Relaxed structures: Si0.125Ge0.875/Si0.25Ge0.75 on Si0.625Ge0.375(001)

Each layer is strained to the substrate's lattice, and an alloy is one quasirandom cell.

Bulk Si0.125Ge0.875, strained in its (001) plane (28 Ge and 4 Si atoms), relaxed in r2SCAN+rVV10:
32
Lattice="7.798 0 0 0 7.798 0 0 0 11.3952" pbc="T T T"
Si 0.025 0.006 0.74
Ge 3.872 0.026 0.712
Ge 0 3.895 0.718
Ge 3.899 3.872 0.689
Si 1.933 0.009 2.116
Ge 5.866 0.008 2.115
Ge 1.958 3.891 2.137
Ge 5.84 3.891 2.138
Ge 1.95 5.879 3.525
Ge 1.972 1.918 3.555
Ge 5.825 1.944 3.578
Ge 5.847 5.853 3.55
Ge 0.004 1.946 4.979
Si 3.894 1.94 4.973
Ge 0.005 5.852 4.979
Ge 3.894 5.857 4.975
Ge 0 0.005 6.416
Ge 3.899 0.027 6.388
Ge 0.004 3.894 6.41
Ge 3.894 3.872 6.381
Ge 1.957 0.009 7.835
Ge 5.841 0.009 7.834
Ge 1.953 3.89 7.84
Ge 5.845 3.89 7.839
Ge 1.972 1.946 9.287
Ge 5.827 1.941 9.293
Ge 1.95 5.852 9.258
Ge 5.849 5.856 9.263
Ge 0.004 1.92 10.711
Si 3.896 1.944 10.689
Ge 0.004 5.88 10.712
Ge 3.896 5.853 10.688

A superlattice of the two layers (79 Ge and 17 Si atoms), relaxed in r2SCAN:
96
Lattice="7.798 0 0 0 7.798 0 0 0 34.0235" pbc="T T T"
Ge 3.876 0.022 0.723
Ge 3.902 3.874 0.698
Ge 7.795 3.895 0.728
Si 0.022 0.005 0.753
Si 1.933 0.005 2.119
Ge 5.867 0.011 2.126
Ge 1.958 3.895 2.145
Ge 5.84 3.889 2.152
Ge 1.95 5.882 3.533
Ge 1.973 1.916 3.555
Ge 5.823 1.943 3.589
Ge 5.848 5.855 3.557
Ge 0.006 1.947 4.983
Si 3.891 1.942 4.978
Ge 0.005 5.852 4.985
Ge 3.894 5.856 4.979
Ge 0.001 0.005 6.421
Ge 3.898 0.028 6.391
Ge 0.005 3.894 6.416
Ge 3.893 3.871 6.386
Ge 1.958 0.009 7.84
Ge 5.84 0.009 7.838
Ge 1.954 3.89 7.846
Ge 5.844 3.89 7.844
Ge 1.973 1.946 9.291
Ge 5.826 1.942 9.297
Ge 1.95 5.852 9.262
Ge 5.849 5.856 9.268
Ge 0.005 1.918 10.714
Si 3.895 1.944 10.69
Ge 0.005 5.881 10.714
Ge 3.895 5.853 10.691
Si 0.026 0.006 12.136
Ge 3.871 0.028 12.107
Ge 0.001 3.895 12.114
Ge 3.898 3.87 12.085
Si 1.932 0.013 13.508
Ge 5.867 0.011 13.504
Ge 1.958 3.887 13.534
Ge 5.84 3.888 13.531
Ge 1.947 5.883 14.912
Ge 5.849 5.856 14.934
Ge 1.974 1.915 14.956
Ge 5.821 1.942 14.97
Si 3.899 1.937 16.37
Ge 7.795 1.942 16.372
Ge 0.004 5.857 16.367
Ge 3.894 5.86 16.357
Ge 3.906 0.023 17.788
Ge 7.791 0.003 17.816
Ge 0 3.896 17.791
Ge 3.898 3.877 17.764
Ge 1.957 0.013 19.227
Ge 1.953 3.888 19.211
Ge 5.844 3.917 19.225
Ge 5.84 7.781 19.258
Ge 1.947 5.843 20.63
Si 5.849 5.836 20.636
Ge 1.972 1.956 20.673
Ge 5.825 1.963 20.67
Ge 3.921 5.815 22.032
Si 3.901 1.982 22.07
Ge 7.796 1.956 22.1
Ge 7.773 5.842 22.053
Ge 3.907 0.016 23.417
Si 3.882 3.885 23.443
Si 7.788 7.782 23.447
Si 0.016 3.915 23.47
Si 1.956 3.906 24.8
Ge 5.841 3.928 24.828
Ge 1.93 7.791 24.821
Ge 5.866 7.767 24.852
Ge 1.946 1.982 26.217
Ge 5.852 1.954 26.239
Ge 1.977 5.816 26.235
Si 5.823 5.841 26.257
Si 3.922 5.84 27.628
Ge 7.775 5.838 27.634
Ge 0 1.96 27.663
Ge 3.9 1.956 27.658
Ge 3.904 7.76 29.042
Ge 3.911 3.936 29.064
Ge 7.788 3.905 29.093
Ge 7.796 7.792 29.072
Ge 1.955 3.906 30.495
Ge 5.845 3.928 30.538
Ge 1.96 7.791 30.484
Ge 5.841 7.77 30.509
Ge 1.98 1.944 31.922
Ge 5.821 1.936 31.939
Ge 1.944 5.855 31.922
Si 5.855 5.862 31.93
Ge 0.007 1.915 33.349
Si 3.895 1.941 33.334
Ge 3.923 5.854 33.316
Ge 7.775 5.882 33.35
